Relaxed structures: Bi(0001) on Ti-ended Ti3SiC2(0001) (312 MAX structure)

The metal film is strained to fit the substrate, and the learned potential PET-MAD placed it. DFT then relaxed the substrate's upper half and the film's two nearest planes, with the rest of the film rigid.

The strained film alone (42 Bi atoms), relaxed in r2SCAN+rVV10:
42
Lattice="7.6538 -2.6514 0 7.6538 13.2568 0 0 0 38.9231" pbc="T T F"
Bi 1.704 1.604 23.615
Bi 6.07 2.385 23.616
Bi 10.421 3.127 23.618
Bi 7.169 6.525 23.62
Bi 11.512 7.297 23.607
Bi 8.283 10.71 23.611
Bi 12.633 11.456 23.61
Bi 6.88 -0.1 25.227
Bi 3.593 3.305 25.241
Bi 4.687 7.471 25.216
Bi 13.436 8.974 25.222
Bi 2.517 -0.864 25.252
Bi 7.962 4.052 25.254
Bi 9.047 8.233 25.253
Bi 0.19 0.084 27.702
Bi 4.564 0.841 27.702
Bi 8.938 1.599 27.702
Bi 5.657 5.008 27.702
Bi 10.031 5.765 27.702
Bi 6.751 9.174 27.702
Bi 11.124 9.932 27.702
Bi 5.293 -1.684 29.315
Bi 2.013 1.725 29.315
Bi 6.386 2.483 29.315
Bi 10.76 3.24 29.315
Bi 7.48 6.649 29.315
Bi 11.853 7.407 29.315
Bi 8.573 10.816 29.315
Bi 2.742 -0.8 31.713
Bi 7.115 -0.042 31.713
Bi 3.835 3.367 31.713
Bi 8.209 4.124 31.713
Bi 4.928 7.533 31.713
Bi 9.302 8.29 31.713
Bi 13.675 9.048 31.713
Bi 0.19 0.084 33.326
Bi 4.564 0.841 33.326
Bi 8.938 1.599 33.326
Bi 5.657 5.008 33.326
Bi 10.031 5.765 33.326
Bi 6.751 9.174 33.326
Bi 11.124 9.932 33.326

The substrate's slab alone (60 C, 30 Si and 90 Ti atoms), relaxed in r2SCAN+rVV10:
180
Lattice="7.6538 -2.6514 0 7.6538 13.2568 0 0 0 38.9231" pbc="T T F"
Si 3.06 -0.002 5.5
Si 6.121 -0.002 5.5
Si 1.529 2.65 5.5
Si 4.591 2.65 5.5
Si 7.652 2.65 5.5
Si 3.06 5.301 5.5
Si 6.121 5.301 5.5
Si 9.183 5.301 5.5
Si 4.591 7.952 5.5
Si 7.652 7.952 5.5
Si 10.714 7.952 5.5
Si 6.121 10.604 5.5
Si 9.183 10.604 5.5
Si 12.245 10.604 5.5
Si 7.652 13.255 5.5
Ti 6.123 -1.768 7.644
Ti 1.53 0.884 7.644
Ti 4.592 0.884 7.644
Ti 7.654 0.884 7.644
Ti 3.061 3.535 7.644
Ti 6.123 3.535 7.644
Ti 9.184 3.535 7.644
Ti 4.592 6.186 7.644
Ti 7.654 6.186 7.644
Ti 10.715 6.186 7.644
Ti 6.123 8.838 7.644
Ti 9.184 8.838 7.644
Ti 12.246 8.838 7.644
Ti 7.654 11.489 7.644
Ti 10.715 11.489 7.644
C 4.592 -0.884 8.748
C 7.654 -0.884 8.748
C 3.062 1.767 8.748
C 6.123 1.767 8.748
C 9.185 1.767 8.748
C 4.592 4.419 8.748
C 7.654 4.419 8.748
C 10.715 4.419 8.748
C 6.123 7.07 8.748
C 9.184 7.07 8.748
C 12.246 7.07 8.748
C 7.654 9.721 8.748
C 10.715 9.721 8.748
C 13.777 9.721 8.748
C 9.185 12.373 8.748
Ti 0 0 10.032
Ti 3.062 0 10.032
Ti 6.123 0 10.032
Ti 1.531 2.651 10.032
Ti 4.592 2.651 10.032
Ti 7.654 2.651 10.032
Ti 3.062 5.303 10.032
Ti 6.123 5.303 10.032
Ti 9.185 5.303 10.032
Ti 4.592 7.954 10.032
Ti 7.654 7.954 10.032
Ti 10.715 7.954 10.032
Ti 6.123 10.605 10.032
Ti 9.185 10.605 10.032
Ti 12.246 10.605 10.032
C 6.123 -1.768 11.311
C 1.531 0.884 11.311
C 4.592 0.884 11.311
C 7.654 0.884 11.311
C 3.061 3.535 11.311
C 6.123 3.535 11.311
C 9.184 3.535 11.311
C 4.592 6.186 11.311
C 7.654 6.186 11.311
C 10.715 6.186 11.311
C 6.123 8.838 11.311
C 9.185 8.838 11.311
C 12.246 8.838 11.311
C 7.654 11.489 11.311
C 10.715 11.489 11.311
Ti 4.592 -0.884 12.421
Ti 7.654 -0.884 12.421
Ti 3.062 1.768 12.421
Ti 6.123 1.768 12.421
Ti 9.185 1.768 12.421
Ti 4.592 4.419 12.421
Ti 7.654 4.419 12.421
Ti 10.715 4.419 12.421
Ti 6.123 7.07 12.421
Ti 9.185 7.07 12.421
Ti 12.246 7.07 12.421
Ti 7.654 9.722 12.421
Ti 10.715 9.722 12.421
Ti 13.777 9.722 12.421
Ti 9.185 12.373 12.421
Si 0 0 14.446
Si 3.062 0 14.446
Si 6.123 0 14.446
Si 1.531 2.651 14.446
Si 4.592 2.651 14.446
Si 7.654 2.651 14.446
Si 3.062 5.303 14.446
Si 6.123 5.303 14.446
Si 9.185 5.303 14.446
Si 4.592 7.954 14.446
Si 7.654 7.954 14.446
Si 10.715 7.954 14.446
Si 6.123 10.605 14.446
Si 9.185 10.605 14.446
Si 12.246 10.605 14.446
Ti 4.593 -0.884 16.487
Ti 7.654 -0.884 16.487
Ti 3.062 1.767 16.487
Ti 6.123 1.767 16.487
Ti 9.185 1.767 16.487
Ti 4.592 4.418 16.487
Ti 7.654 4.418 16.487
Ti 10.716 4.418 16.487
Ti 6.123 7.07 16.487
Ti 9.185 7.07 16.487
Ti 12.246 7.07 16.487
Ti 7.654 9.721 16.487
Ti 10.716 9.721 16.487
Ti 13.777 9.721 16.487
Ti 9.185 12.372 16.487
C 6.123 -1.768 17.59
C 1.531 0.883 17.59
C 4.593 0.883 17.59
C 7.654 0.883 17.59
C 3.062 3.534 17.59
C 6.123 3.534 17.59
C 9.185 3.534 17.59
C 4.593 6.186 17.59
C 7.654 6.186 17.59
C 10.716 6.186 17.59
C 6.123 8.837 17.59
C 9.185 8.837 17.59
C 12.247 8.837 17.59
C 7.654 11.488 17.59
C 10.716 11.488 17.59
Ti 0.001 -0.001 18.853
Ti 3.062 -0.001 18.853
Ti 6.124 -0.001 18.853
Ti 1.532 2.651 18.853
Ti 4.593 2.651 18.853
Ti 7.655 2.651 18.853
Ti 3.062 5.302 18.853
Ti 6.124 5.302 18.853
Ti 9.185 5.302 18.853
Ti 4.593 7.953 18.853
Ti 7.655 7.953 18.853
Ti 10.716 7.953 18.853
Ti 6.124 10.605 18.853
Ti 9.185 10.605 18.853
Ti 12.247 10.605 18.853
C 4.593 -0.885 20.187
C 7.655 -0.885 20.187
C 3.063 1.767 20.187
C 6.124 1.767 20.187
C 9.186 1.767 20.187
C 4.593 4.418 20.187
C 7.655 4.418 20.187
C 10.716 4.418 20.187
C 6.124 7.069 20.187
C 9.186 7.069 20.187
C 12.247 7.069 20.187
C 7.655 9.721 20.187
C 10.716 9.721 20.187
C 13.778 9.721 20.187
C 9.186 12.372 20.187
Ti 6.124 -1.769 21.218
Ti 1.532 0.883 21.218
Ti 4.593 0.883 21.218
Ti 7.655 0.883 21.218
Ti 3.063 3.534 21.218
Ti 6.124 3.534 21.218
Ti 9.186 3.534 21.218
Ti 4.593 6.185 21.218
Ti 7.655 6.185 21.218
Ti 10.716 6.185 21.218
Ti 6.124 8.837 21.218
Ti 9.186 8.837 21.218
Ti 12.247 8.837 21.218
Ti 7.655 11.488 21.218
Ti 10.716 11.488 21.218

The strained film alone (42 Bi atoms), relaxed in r2SCAN+rVV10:
42
Lattice="7.6538 -2.6514 0 7.6538 13.2568 0 0 0 38.9231" pbc="T T F"
Bi 1.521 1.401 23.31
Bi 5.895 2.159 23.31
Bi 10.268 2.916 23.31
Bi 6.988 6.325 23.31
Bi 11.362 7.082 23.31
Bi 8.081 10.491 23.31
Bi 12.455 11.249 23.31
Bi 6.701 -0.317 24.933
Bi 3.421 3.092 24.933
Bi 7.795 3.85 24.933
Bi 4.514 7.259 24.933
Bi 8.888 8.016 24.933
Bi 13.261 8.774 24.933
Bi 9.981 12.182 24.933
Bi 4.436 0.642 27.494
Bi 8.809 1.4 27.494
Bi 5.529 4.809 27.494
Bi 9.903 5.566 27.494
Bi 6.622 8.975 27.494
Bi 10.996 9.733 27.494
Bi 7.716 13.142 27.494
Bi 1.884 1.526 29.107
Bi 6.258 2.284 29.107
Bi 10.632 3.041 29.107
Bi 7.351 6.45 29.107
Bi 11.725 7.208 29.107
Bi 8.445 10.617 29.107
Bi 12.818 11.374 29.107
Bi 6.987 -0.241 31.505
Bi 3.707 3.168 31.505
Bi 8.08 3.925 31.505
Bi 4.8 7.334 31.505
Bi 9.174 8.091 31.505
Bi 13.547 8.849 31.505
Bi 10.267 12.258 31.505
Bi 4.436 0.642 33.118
Bi 8.809 1.4 33.118
Bi 5.529 4.809 33.118
Bi 9.903 5.566 33.118
Bi 6.622 8.975 33.118
Bi 10.996 9.733 33.118
Bi 7.716 13.142 33.118
